Relaxed structures from a DFT study of CCl4 adsorbed on α-cristobalite SiO2(101) with 4.9 single silanols per nm²

They can include metastable forms and reference structures, such as a clean host or a free molecule. Learned potentials proposed many of the starting structures, and made any amorphous part.

A slab (CCl4H16O64Si32), relaxed in r2SCAN+rVV10 with the first 40 atoms held:
117
Lattice="12.8567 0 0 -2.0524 12.6918 0 0 0 25" pbc="T T F"
H 7.08 2.814 5
H 3.353 5.987 5
H -0.375 9.16 5
H 8.755 12.333 5
H 1.73 0.184 5.474
H 10.859 3.357 5.474
H 7.132 6.53 5.474
H 3.405 9.703 5.474
O 5.86 1.102 6.332
O 2.133 4.275 6.332
O 11.262 7.448 6.332
O 7.535 10.621 6.332
Si 6.589 2.542 6.355
Si 2.862 5.715 6.355
Si -0.866 8.888 6.355
Si 8.264 12.061 6.355
Si 2.254 0.294 6.843
O 9.267 0.518 6.773
Si 11.383 3.467 6.843
O 5.539 3.691 6.773
Si 7.656 6.64 6.843
O 1.812 6.864 6.773
Si 3.929 9.813 6.843
O 10.941 10.037 6.773
O 0 2.816 6.898
O 9.129 5.989 6.898
O 5.402 9.162 6.898
O 1.675 12.335 6.898
Si 5.232 0.017 7.345
O 2.383 1.84 7.29
Si 1.505 3.19 7.345
O 11.512 5.013 7.29
Si 10.634 6.363 7.345
O 7.785 8.186 7.29
Si 6.907 9.536 7.345
O 4.058 11.358 7.29
O 7.806 2.577 7.414
O 4.078 5.75 7.414
O 0.351 8.923 7.414
O 9.48 12.096 7.414
Si 1.646 8.064 7.849
Si 9.106 1.719 7.854
O 10.407 2.675 7.863
Si 5.376 4.892 7.851
O 6.68 5.846 7.865
O 2.954 9.014 7.866
Si 10.782 11.239 7.852
O -0.773 12.195 7.862
O 5.262 0.658 8.824
O 1.544 3.838 8.819
O 10.638 6.993 8.832
O 6.938 10.154 8.835
O 5.168 4.316 9.344
O 1.408 7.492 9.341
O 8.92 1.145 9.353
O 10.611 10.675 9.355
O 0.081 2.16 10.202
O 1.82 11.625 10.226
Si 4.608 0.376 10.266
Si 0.869 3.573 10.253
O 9.213 5.351 10.304
Si 10.003 6.766 10.296
O 5.512 8.494 10.289
Si 6.301 9.911 10.294
O 3.551 1.546 10.615
O -0.152 4.772 10.595
O 5.279 11.12 10.621
O 9 7.979 10.652
Si 9.406 1.353 10.886
Si 5.653 4.49 10.879
Si 1.928 7.657 10.863
Si -1.752 10.894 10.884
O 3.4 7.014 11.003
O 10.881 0.744 11.118
O 7.129 3.882 11.083
O -0.282 10.275 11.122
O 9.517 2.917 11.269
O 5.755 6.049 11.299
O 2.071 9.21 11.284
O -1.631 12.461 11.258
O 5.771 0.418 11.39
Si 12.425 1.134 11.355
O 2.028 3.571 11.383
Si 8.659 4.28 11.39
O 11.191 6.773 11.394
Si 4.92 7.43 11.351
O 7.456 9.93 11.421
Si 1.271 10.611 11.373
Si 3.336 2.69 11.744
O 8.364 0.561 11.838
O 4.622 3.665 11.813
Si -0.369 5.881 11.758
O 0.922 6.858 11.847
Si 8.808 9.114 11.802
O 10.056 10.136 11.841
Si 5.043 12.254 11.754
O -0.219 1.852 12.806
O 5.077 8.167 12.801
O 1.505 11.308 12.829
O 8.752 4.908 12.888
H 0.678 1.799 13.167
O 2.985 1.992 13.174
H -0.456 4.211 13.243
O -0.686 5.145 13.171
H 9.632 5.086 13.242
H 2.414 11.279 13.159
O 4.691 11.546 13.179
H 3.34 1.109 13.331
O 8.702 8.47 13.28
H 8.038 7.791 13.424
H 5.151 10.724 13.38
H 4.694 7.71 13.556
Cl 3.308 5.605 14.165
Cl 6.149 5.072 14.528
C 4.604 5.299 15.356
Cl 4.202 3.865 16.297
Cl 4.722 6.716 16.427

A slab (CCl4H16O64Si32), relaxed in r2SCAN+rVV10 with the first 40 atoms held:
117
Lattice="12.8567 0 0 -2.0524 12.6918 0 0 0 25" pbc="T T F"
H 7.08 2.814 5
H 3.353 5.987 5
H -0.375 9.16 5
H 8.755 12.333 5
H 1.73 0.184 5.474
H 10.859 3.357 5.474
H 7.132 6.53 5.474
H 3.405 9.703 5.474
O 5.86 1.102 6.332
O 2.133 4.275 6.332
O 11.262 7.448 6.332
O 7.535 10.621 6.332
Si 6.589 2.542 6.355
Si 2.862 5.715 6.355
Si -0.866 8.888 6.355
Si 8.264 12.061 6.355
Si 2.254 0.294 6.843
O 9.267 0.518 6.773
Si 11.383 3.467 6.843
O 5.539 3.691 6.773
Si 7.656 6.64 6.843
O 1.812 6.864 6.773
Si 3.929 9.813 6.843
O 10.941 10.037 6.773
O 0 2.816 6.898
O 9.129 5.989 6.898
O 5.402 9.162 6.898
O 1.675 12.335 6.898
Si 5.232 0.017 7.345
O 2.383 1.84 7.29
Si 1.505 3.19 7.345
O 11.512 5.013 7.29
Si 10.634 6.363 7.345
O 7.785 8.186 7.29
Si 6.907 9.536 7.345
O 4.058 11.358 7.29
O 7.806 2.577 7.414
O 4.078 5.75 7.414
O 0.351 8.923 7.414
O 9.48 12.096 7.414
Si 9.105 1.718 7.854
O 10.407 2.675 7.864
Si 5.378 4.892 7.852
O 6.68 5.848 7.864
Si 1.649 8.065 7.853
O 2.953 9.019 7.864
Si 10.78 11.238 7.854
O -0.775 12.194 7.863
O 5.247 0.658 8.824
O 1.525 3.832 8.823
O 10.649 7 8.827
O 6.931 10.182 8.821
O 5.187 4.314 9.347
O 8.916 1.148 9.355
O 1.444 7.496 9.352
O 10.591 10.667 9.354
O 0.057 2.175 10.237
O 5.469 8.519 10.225
O 1.74 11.682 10.239
Si 4.571 0.412 10.264
Si 0.847 3.589 10.261
O 9.198 5.35 10.266
Si 9.984 6.767 10.273
Si 6.252 9.937 10.259
O 3.545 1.613 10.597
O -0.169 4.801 10.591
O 8.971 7.978 10.607
O 5.233 11.146 10.587
Si 9.38 1.356 10.894
Si 5.652 4.527 10.885
Si 1.926 7.702 10.885
Si 11.057 10.883 10.892
O 10.853 0.754 11.149
O 7.125 3.925 11.141
O 3.402 7.1 11.108
O -0.329 10.274 11.149
O 9.496 2.922 11.273
O 5.766 6.096 11.251
O 2.038 9.264 11.273
O -1.681 12.449 11.263
O 5.732 0.437 11.391
Si 12.4 1.137 11.38
O 2.005 3.61 11.392
Si 8.669 4.301 11.389
O 11.15 6.79 11.397
Si 4.946 7.48 11.363
O 7.408 9.96 11.39
Si 1.218 10.65 11.384
Si 3.324 2.74 11.744
Si -0.392 5.915 11.747
Si 5 12.261 11.741
O 8.323 0.567 11.833
O 4.603 3.724 11.817
O 0.89 6.9 11.839
Si 8.731 9.103 11.752
O 10 10.102 11.836
O -0.224 1.828 12.838
O 5.165 8.184 12.817
O 1.452 11.339 12.842
O 8.875 4.971 12.864
H 0.679 1.78 13.18
O 2.973 2.024 13.163
H 9.773 4.925 13.218
O -0.737 5.188 13.162
H 6.04 8.072 13.212
O 8.38 8.392 13.173
H 2.357 11.293 13.181
O 4.65 11.528 13.152
H 3.365 1.161 13.339
H -0.363 4.314 13.321
H 5.023 10.653 13.305
H 8.803 7.552 13.377
Cl 3.238 5.663 14.148
Cl 6.099 5.253 14.513
C 4.54 5.481 15.335
Cl 4.623 6.942 16.337
Cl 4.21 4.074 16.358

A slab (CCl4H16O64Si32), relaxed in r2SCAN+rVV10 with the first 40 atoms held:
117
Lattice="12.8567 0 0 -2.0524 12.6918 0 0 0 25" pbc="T T F"
H 7.08 2.814 5
H 3.353 5.987 5
H -0.375 9.16 5
H 8.755 12.333 5
H 1.73 0.184 5.474
H 10.859 3.357 5.474
H 7.132 6.53 5.474
H 3.405 9.703 5.474
O 5.86 1.102 6.332
O 2.133 4.275 6.332
O 11.262 7.448 6.332
O 7.535 10.621 6.332
Si 6.589 2.542 6.355
Si 2.862 5.715 6.355
Si -0.866 8.888 6.355
Si 8.264 12.061 6.355
Si 2.254 0.294 6.843
O 9.267 0.518 6.773
Si 11.383 3.467 6.843
O 5.539 3.691 6.773
Si 7.656 6.64 6.843
O 1.812 6.864 6.773
Si 3.929 9.813 6.843
O 10.941 10.037 6.773
O 0 2.816 6.898
O 9.129 5.989 6.898
O 5.402 9.162 6.898
O 1.675 12.335 6.898
Si 5.232 0.017 7.345
O 2.383 1.84 7.29
Si 1.505 3.19 7.345
O 11.512 5.013 7.29
Si 10.634 6.363 7.345
O 7.785 8.186 7.29
Si 6.907 9.536 7.345
O 4.058 11.358 7.29
O 7.806 2.577 7.414
O 4.078 5.75 7.414
O 0.351 8.923 7.414
O 9.48 12.096 7.414
Si 1.646 8.064 7.85
Si 9.106 1.72 7.856
O 10.408 2.674 7.863
Si 5.376 4.893 7.852
O 6.68 5.846 7.865
O 2.954 9.014 7.866
Si 10.782 11.239 7.853
O -0.774 12.195 7.862
O 5.26 0.653 8.826
O 1.54 3.835 8.82
O 10.652 6.998 8.827
O 6.937 10.15 8.837
O 1.4 7.492 9.34
O 8.918 1.163 9.362
O 5.173 4.326 9.351
O 10.605 10.673 9.354
O 0.077 2.153 10.206
O 1.798 11.633 10.231
Si 4.599 0.378 10.267
Si 0.862 3.569 10.253
O 9.209 5.337 10.26
Si 9.998 6.754 10.278
O 5.474 8.509 10.28
Si 6.292 9.91 10.294
O 3.552 1.559 10.608
O -0.163 4.766 10.591
O 8.985 7.959 10.626
O 5.284 11.131 10.616
Si 9.393 1.364 10.9
Si 5.643 4.507 10.89
Si 1.917 7.659 10.863
Si 11.084 10.887 10.889
O 3.39 7.02 11.001
O 10.868 0.759 11.135
O 7.123 3.91 11.111
O -0.301 10.274 11.131
O 9.501 2.927 11.301
O 5.744 6.065 11.314
O 2.052 9.213 11.283
O -1.655 12.453 11.269
O 5.76 0.414 11.393
Si 12.416 1.135 11.364
O 2.019 3.574 11.384
Si 8.659 4.302 11.384
O 11.17 6.759 11.392
Si 4.905 7.445 11.357
O 7.447 9.914 11.421
Si 1.252 10.613 11.376
Si 3.33 2.695 11.743
O 8.347 0.571 11.846
O 4.611 3.678 11.82
Si -0.383 5.876 11.751
O 0.905 6.855 11.841
Si 8.791 9.08 11.789
O 10.029 10.119 11.833
Si 5.035 12.253 11.757
O -0.214 1.855 12.812
O 5.058 8.19 12.799
O 1.489 11.31 12.832
O 8.803 5 12.854
H 0.685 1.8 13.165
O 2.977 1.983 13.165
H 9.695 5.022 13.226
O -0.708 5.138 13.164
O 8.656 8.382 13.24
H 2.396 11.267 13.168
O 4.686 11.532 13.175
H 3.331 1.099 13.314
H -0.437 4.216 13.252
H 8.489 7.435 13.261
H 5.111 10.685 13.351
H 5.1 7.634 13.582
Cl 3.026 5.579 14.12
Cl 5.871 5.26 14.614
C 4.258 5.293 15.367
Cl 3.952 3.759 16.174
Cl 4.203 6.622 16.544

A slab (CCl4H16O64Si32), relaxed in r2SCAN+rVV10 with the first 40 atoms held:
117
Lattice="12.8567 0 0 -2.0524 12.6918 0 0 0 25" pbc="T T F"
H 7.08 2.814 5
H 3.353 5.987 5
H -0.375 9.16 5
H 8.755 12.333 5
H 1.73 0.184 5.474
H 10.859 3.357 5.474
H 7.132 6.53 5.474
H 3.405 9.703 5.474
O 5.86 1.102 6.332
O 2.133 4.275 6.332
O 11.262 7.448 6.332
O 7.535 10.621 6.332
Si 6.589 2.542 6.355
Si 2.862 5.715 6.355
Si -0.866 8.888 6.355
Si 8.264 12.061 6.355
Si 2.254 0.294 6.843
O 9.267 0.518 6.773
Si 11.383 3.467 6.843
O 5.539 3.691 6.773
Si 7.656 6.64 6.843
O 1.812 6.864 6.773
Si 3.929 9.813 6.843
O 10.941 10.037 6.773
O 0 2.816 6.898
O 9.129 5.989 6.898
O 5.402 9.162 6.898
O 1.675 12.335 6.898
Si 5.232 0.017 7.345
O 2.383 1.84 7.29
Si 1.505 3.19 7.345
O 11.512 5.013 7.29
Si 10.634 6.363 7.345
O 7.785 8.186 7.29
Si 6.907 9.536 7.345
O 4.058 11.358 7.29
O 7.806 2.577 7.414
O 4.078 5.75 7.414
O 0.351 8.923 7.414
O 9.48 12.096 7.414
Si 9.104 1.719 7.853
O 10.408 2.673 7.864
Si 5.378 4.892 7.854
O 6.68 5.848 7.863
Si 1.651 8.065 7.854
O 2.953 9.021 7.863
Si 10.78 11.238 7.851
O -0.774 12.193 7.863
O 5.247 0.653 8.828
O 1.529 3.837 8.821
O 10.648 7.003 8.825
O 6.927 10.177 8.824
O 10.59 10.661 9.347
O 8.899 1.149 9.351
O 5.19 4.321 9.354
O 1.462 7.494 9.354
O 0.066 2.175 10.223
O 9.191 5.339 10.24
O 5.456 8.523 10.239
Si 4.582 0.422 10.274
Si 0.849 3.593 10.258
Si 9.971 6.759 10.264
Si 6.248 9.936 10.262
O 1.742 11.697 10.268
O 3.569 1.633 10.607
O -0.17 4.802 10.585
O 8.948 7.962 10.598
O 5.233 11.148 10.591
Si 9.381 1.357 10.884
Si 5.655 4.537 10.892
Si 1.924 7.702 10.894
Si 11.054 10.875 10.885
O 10.857 0.756 11.108
O 3.397 7.099 11.15
O -0.331 10.272 11.142
O 7.124 3.928 11.151
O -1.687 12.444 11.249
O 9.493 2.92 11.269
O 5.773 6.104 11.262
O 2.04 9.268 11.272
O 5.747 0.445 11.399
Si 12.401 1.136 11.361
O 2.005 3.615 11.389
Si 8.672 4.304 11.384
O 11.132 6.782 11.392
Si 4.944 7.483 11.381
O 7.405 9.956 11.394
Si 1.213 10.647 11.391
Si -0.403 5.916 11.741
Si 8.726 9.089 11.745
Si 5.011 12.263 11.748
O 8.345 0.556 11.839
Si 3.328 2.759 11.751
O 4.597 3.758 11.836
O 0.867 6.915 11.833
O 10.003 10.075 11.816
O -0.236 1.841 12.815
O 8.907 4.991 12.843
O 5.176 8.171 12.84
O 1.418 11.315 12.866
H 0.639 1.729 13.21
O 2.975 2.049 13.173
H 9.812 4.944 13.182
O -0.751 5.181 13.151
H 6.079 8.123 13.183
O 8.378 8.374 13.166
H 2.316 11.269 13.222
O 4.668 11.537 13.163
H -0.378 4.304 13.302
H 8.775 7.515 13.345
H 5.046 10.665 13.325
H 3.403 1.212 13.381
Cl 8.633 12.017 14.147
Cl -1.364 11.602 14.517
C 9.935 11.844 15.336
Cl 12.076 0.624 16.323
Cl 9.602 10.449 16.376
